Relaxed structures: Fm-3m NbN(100) on Fm-3m CaS(100)

8 cells of NbN(100) on 5 of CaS(100), with [010] along [01-3]; the film is strained by +2.0% and +2.0% in the plane and −0.5% along its normal. The learned potential PET-MAD placed the film on the substrate, for up to three pairs of terminations. DFT then relaxed up to 6 Å on each side of the interface, with the rest of the substrate held and the rest of the film rigid, and the same atoms of each slab alone.

The interface (35 Ca, 48 N, 48 Nb and 35 S atoms), relaxed in r2SCAN+rVV10:
166
Lattice="4.0193 8.0386 0 -8.0386 4.0193 0 0 0 44.8" pbc="T T F"
S -2.006 2.008 6.997
S -6.026 6.027 6.997
S -2.006 6.027 6.997
S 2.013 6.027 6.997
S -2.006 10.046 6.997
Ca -4.016 4.017 7.078
Ca 0.003 4.017 7.078
Ca -4.016 8.036 7.078
Ca 0.003 8.036 7.078
Ca -4.016 12.055 7.078
Ca -2.007 2.009 9.837
Ca -6.027 6.028 9.837
Ca -2.007 6.028 9.837
Ca 2.012 6.028 9.837
Ca -2.007 10.047 9.837
S 0 -0.001 9.872
S -4.019 4.019 9.872
S 0 4.019 9.872
S -4.019 8.038 9.872
S 0 8.038 9.872
Ca 0 0 12.694
S -2.01 2.01 12.694
Ca -4.019 4.019 12.694
Ca 0 4.019 12.694
S -6.029 6.029 12.694
S -2.01 6.029 12.694
S 2.01 6.029 12.694
Ca -4.019 8.039 12.694
Ca 0 8.039 12.694
S -2.01 10.048 12.694
S 0 0 15.537
Ca -2.01 2.01 15.537
S -4.019 4.019 15.537
S 0 4.019 15.537
Ca -6.029 6.029 15.537
Ca -2.01 6.029 15.537
Ca 2.01 6.029 15.537
S -4.019 8.039 15.537
S 0 8.039 15.537
Ca -2.01 10.048 15.537
Ca 0 0 18.379
S -2.01 2.01 18.379
Ca -4.019 4.019 18.379
Ca 0 4.019 18.379
S -6.029 6.029 18.379
S -2.01 6.029 18.379
S 2.01 6.029 18.379
Ca -4.019 8.039 18.379
Ca 0 8.039 18.379
S -2.01 10.048 18.379
S -0.001 0.001 21.201
Ca -1.989 1.995 21.202
S -4.001 4.02 21.203
S -0.007 4.013 21.222
Ca -6.015 6.048 21.223
Ca -2.009 6.03 21.228
Ca 1.995 6.012 21.221
S -4.013 8.045 21.223
S -0.02 8.039 21.207
Ca -2.033 10.063 21.203
S -1.961 1.907 24.008
Ca -3.937 4.061 23.957
Ca -0.088 7.995 23.969
Ca 4.01 8.038 24.017
S -2.069 10.155 24.009
Ca 0.08 3.896 24.107
S 1.894 6.008 24.054
S -5.911 6.055 24.056
Ca -4.095 8.166 24.111
S -2.007 6.026 24.175
N 0.419 3.614 26.571
N -4.411 8.477 26.577
N -2.566 2.674 26.815
N -6.577 4.499 26.765
N -3.633 5.445 26.795
Nb 1.66 5.598 26.801
Nb -5.657 6.491 26.807
N -0.349 6.656 26.777
N 2.598 7.587 26.758
N -1.404 9.423 26.81
Nb -0.764 1.594 26.902
Nb -1.54 4.79 26.907
Nb -2.441 7.302 26.909
Nb -3.207 10.495 26.897
Nb -4.572 3.437 27.062
Nb 0.602 8.662 27.055
Nb 0.681 3.579 28.787
Nb -4.666 8.509 28.791
N -0.333 1.558 28.946
N -3.65 10.53 28.942
Nb -2.428 2.419 29.003
Nb -6.471 4.414 28.986
N -1.434 4.408 28.974
Nb -3.399 5.599 28.984
N 1.475 5.674 28.964
N -5.457 6.416 28.966
Nb -0.579 6.492 28.97
N -2.547 7.682 28.974
Nb 2.488 7.672 28.981
Nb -1.553 9.671 29
N -4.348 3.579 29.058
N 0.367 8.511 29.054
Nb -0.647 1.488 31.132
Nb -4.737 3.493 31.149
N 0.351 3.498 31.059
N -6.597 4.718 31.146
Nb -1.572 4.722 31.132
Nb 1.611 5.326 31.148
N -0.29 6.577 31.148
Nb -5.592 6.766 31.146
Nb -2.409 7.37 31.133
N 2.616 7.372 31.143
N -4.331 8.592 31.061
Nb 0.755 8.596 31.147
Nb -3.335 10.603 31.132
N -2.572 2.691 31.161
N -3.693 5.513 31.155
N -1.411 9.399 31.158
N -0.486 1.523 33.287
Nb -2.496 2.528 33.287
N -4.505 3.533 33.287
Nb 0.519 3.533 33.287
Nb -6.515 4.538 33.287
N -1.491 4.537 33.287
Nb -3.501 5.542 33.287
N 1.523 5.542 33.287
N -5.51 6.547 33.287
Nb -0.486 6.547 33.287
N -2.496 7.552 33.287
Nb 2.528 7.552 33.287
Nb -4.505 8.557 33.287
N 0.519 8.557 33.287
Nb -1.491 9.562 33.287
N -3.501 10.566 33.287
N -2.491 2.533 35.441
N 0.523 3.538 35.441
N -6.51 4.543 35.441
N -3.496 5.548 35.441
N -0.481 6.553 35.441
N 2.533 7.557 35.441
N -4.501 8.562 35.441
N -1.486 9.567 35.441
Nb -0.481 1.527 35.602
Nb -4.5 3.536 35.602
Nb -1.485 4.541 35.602
Nb 1.529 5.546 35.602
Nb -5.505 6.551 35.602
Nb -2.49 7.556 35.602
Nb 0.524 8.56 35.602
Nb -3.495 10.57 35.602
Nb -2.488 2.531 37.52
Nb 0.527 3.536 37.52
Nb -6.507 4.541 37.52
Nb -3.493 5.546 37.52
Nb -0.478 6.551 37.52
Nb 2.536 7.555 37.52
Nb -4.497 8.56 37.52
Nb -1.483 9.565 37.52
N -0.475 1.528 37.786
N -4.495 3.538 37.786
N -1.48 4.542 37.786
N 1.534 5.547 37.786
N -5.5 6.552 37.786
N -2.485 7.557 37.786
N 0.529 8.562 37.786
N -3.49 10.571 37.786

The strained slab of Fm-3m NbN(100) alone (48 N and 48 Nb atoms), relaxed in r2SCAN+rVV10:
96
Lattice="4.0193 8.0386 0 -8.0386 4.0193 0 0 0 25.6" pbc="T T F"
N -2.493 2.541 7.226
N 0.508 3.523 7.234
N -6.516 4.548 7.24
N -3.508 5.534 7.232
N -0.49 6.561 7.237
N 2.51 7.545 7.224
N -4.513 8.572 7.229
N -1.505 9.555 7.239
Nb -0.493 1.466 7.519
Nb -4.499 3.461 7.52
Nb -1.446 4.577 7.52
Nb 1.462 5.505 7.519
Nb -5.456 6.579 7.519
Nb -2.563 7.529 7.52
Nb 0.515 8.619 7.519
Nb -3.527 10.641 7.519
N -0.566 1.682 9.543
Nb -2.659 2.493 9.513
N -4.586 3.691 9.544
Nb 0.447 3.683 9.517
Nb -6.679 4.502 9.521
N -1.668 4.503 9.544
N 1.684 5.581 9.542
Nb -3.572 5.691 9.517
Nb -0.431 6.401 9.519
N -5.686 6.514 9.543
N -2.335 7.59 9.543
Nb 2.674 7.593 9.512
Nb -4.45 8.413 9.514
N 0.582 8.402 9.543
Nb -1.343 9.602 9.521
N -3.436 10.414 9.543
Nb -0.412 1.344 11.696
N -2.329 2.56 11.679
Nb -4.434 3.355 11.697
N 0.592 3.377 11.681
N -6.346 4.572 11.683
Nb -1.306 4.583 11.697
N -3.429 5.385 11.681
Nb 1.323 5.502 11.696
Nb -5.326 6.595 11.697
N -0.576 6.709 11.683
Nb -2.697 7.509 11.696
N 2.346 7.524 11.678
N -4.593 8.719 11.679
Nb 0.429 8.741 11.696
N -1.676 9.533 11.683
Nb -3.587 10.75 11.697
N -0.496 1.524 13.844
Nb -2.506 2.529 13.844
N -4.516 3.534 13.844
Nb 0.508 3.534 13.844
Nb -6.525 4.539 13.844
N -1.501 4.539 13.844
Nb -3.511 5.544 13.844
N 1.513 5.544 13.844
N -5.52 6.549 13.844
Nb -0.496 6.549 13.844
N -2.506 7.553 13.844
Nb 2.518 7.554 13.844
Nb -4.516 8.558 13.844
N 0.508 8.558 13.844
Nb -1.501 9.563 13.844
N -3.511 10.568 13.844
N -2.501 2.535 15.998
N 0.513 3.54 15.998
N -6.52 4.544 15.998
N -3.506 5.549 15.998
N -0.491 6.554 15.998
N 2.523 7.559 15.998
N -4.511 8.564 15.998
N -1.496 9.569 15.998
Nb -0.491 1.528 16.158
Nb -4.51 3.538 16.158
Nb -1.495 4.543 16.158
Nb 1.519 5.547 16.158
Nb -5.515 6.552 16.158
Nb -2.5 7.557 16.158
Nb 0.514 8.562 16.158
Nb -3.505 10.572 16.158
Nb -2.498 2.533 18.076
Nb 0.517 3.538 18.076
Nb -6.517 4.543 18.076
Nb -3.503 5.547 18.076
Nb -0.488 6.552 18.076
Nb 2.526 7.557 18.076
Nb -4.508 8.562 18.076
Nb -1.493 9.567 18.076
N -0.485 1.529 18.342
N -4.505 3.539 18.342
N -1.49 4.544 18.342
N 1.524 5.549 18.342
N -5.51 6.553 18.342
N -2.495 7.558 18.342
N 0.519 8.563 18.342
N -3.5 10.573 18.342
